Relaxed structures: F-43m CdSe(110) on Fm-3m Mg2Ge(110)

1 cell of CdSe(110) on 1 of Mg2Ge(110), with [1-10] along [1-10]; the film is strained by +3.8% and +3.8% in the plane and −3.4% along its normal. The learned potential PET-MAD placed the film on the substrate, for up to three pairs of terminations. DFT then relaxed up to 6 Å on each side of the interface, with the rest of the substrate held and the rest of the film rigid, and the same atoms of each slab alone.

The interface (11 Cd, 10 Ge, 20 Mg and 11 Se atoms), relaxed in r2SCAN+rVV10:
52
Lattice="4.4848 0 0 0 6.3425 0 0 0 57.6" pbc="T T F"
Ge 2.243 3.172 7.105
Mg 0.001 1.714 7.198
Mg 0.001 4.628 7.2
Ge 0 0 9.32
Mg 2.243 1.612 9.352
Mg 2.244 4.731 9.351
Mg 0 1.586 11.618
Ge 2.242 3.171 11.618
Mg 0 4.757 11.618
Ge 0 0 13.861
Mg 2.242 1.586 13.861
Mg 2.242 4.757 13.861
Mg 0 1.586 16.103
Ge 2.242 3.171 16.103
Mg 0 4.757 16.103
Ge 0 0 18.345
Mg 2.242 1.586 18.345
Mg 2.242 4.757 18.345
Mg 0 1.586 20.588
Ge 2.242 3.171 20.588
Mg 0 4.757 20.588
Ge 0 0 22.822
Mg 2.242 1.578 22.834
Mg 2.242 4.753 22.837
Mg 4.484 1.593 25.069
Ge 2.242 3.148 25.102
Mg 4.484 4.749 25.059
Mg 2.241 4.867 27.198
Ge 4.484 0.054 27.265
Mg 2.241 1.622 27.461
Se 2.241 3.337 29.489
Cd 4.484 4.988 29.489
Cd 2.236 1.657 31.617
Se 4.479 0.191 31.655
Se 2.235 3.357 33.675
Cd 4.478 4.842 33.71
Se 4.476 0.194 35.771
Cd 2.234 1.7 35.771
Se 2.234 3.365 37.859
Cd 4.476 4.872 37.859
Se 4.476 0.194 39.947
Cd 2.234 1.7 39.947
Se 2.234 3.365 42.035
Cd 4.476 4.872 42.035
Se 4.476 0.194 44.122
Cd 2.234 1.7 44.123
Se 2.237 3.329 46.235
Cd 4.481 4.838 46.159
Se 4.483 0.161 48.275
Cd 2.243 1.662 48.386
Cd 0 4.39 49.825
Se 2.243 3.227 50.501

The strained slab of F-43m CdSe(110) alone (11 Cd and 11 Se atoms), relaxed in r2SCAN+rVV10:
22
Lattice="4.4848 0 0 0 6.3425 0 0 0 34.56" pbc="T T F"
Se 2.237 3.227 6.728
Cd 4.48 4.387 7.403
Cd 2.239 1.661 8.842
Se 4.479 0.163 8.951
Se 2.235 3.327 10.991
Cd 4.479 4.837 11.064
Se 4.473 0.193 13.101
Cd 2.231 1.7 13.102
Se 2.231 3.364 15.189
Cd 4.473 4.871 15.19
Se 4.473 0.193 17.277
Cd 2.231 1.7 17.278
Se 2.231 3.364 19.365
Cd 4.473 4.871 19.366
Se 4.473 0.193 21.453
Cd 2.231 1.7 21.453
Cd 4.479 4.837 23.49
Se 2.234 3.328 23.565
Se 4.48 0.16 25.605
Cd 2.241 1.661 25.716
Cd 4.483 4.389 27.155
Se 2.24 3.225 27.832
